Relaxed crystal structures

Mg2GeSiN4 (Pmn21), relaxed in HSE06:
{"group": "Pmn2_1", "cell": {"a": 6.128, "b": 5.696, "c": 5.078}, "sites": [["Mg", "4b", 0.2497, 0.1688, 0], ["Ge", "2a", 0, 0.3496, 0.4908], ["Si", "2a", 0, 0.657, 0.9903], ["N", "2a", 0, 0.3773, 0.1267], ["N", "2a", 0, 0.6392, 0.649], ["N", "4b", 0.2399, 0.8118, 0.0855]]}
